Relaxed structures: PdSn4 with Au on 1 of 4 Pd sites and Ga on 2 of 16 Sn sites

The cell and atoms relaxed within their starting symmetry. The learned potential PET-MAD chose the sites of any additives.

The crystal (AuGa2Pd3Sn14), relaxed in r2SCAN:
20
Lattice="6.5923 0.0236 -0.0069 3.202 8.5194 -0.0211 3.1597 -1.1007 8.4072" pbc="T T T"
Sn 8.008 7.583 0.51
Sn 5.717 2.096 0.61
Sn 5.023 7.82 0.877
Ga 7.63 4.613 1.924
Au 8.185 1.982 2.108
Pd 3.198 6.072 2.072
Ga 3.809 3.528 2.236
Sn 6.349 0.081 3.291
Sn 5.584 5.883 3.542
Sn 3.382 0.382 3.701
Sn 9.077 5.627 4.694
Sn 7.942 2.817 4.81
Sn 4.906 3.064 4.974
Sn 7.471 -0.257 6.141
Pd 9.75 1.323 6.314
Pd 4.776 5.548 6.276
Sn 7.079 7.105 6.423
Sn 9.619 3.821 7.605
Sn 5.465 1.25 7.82
Sn 6.569 4.084 7.863
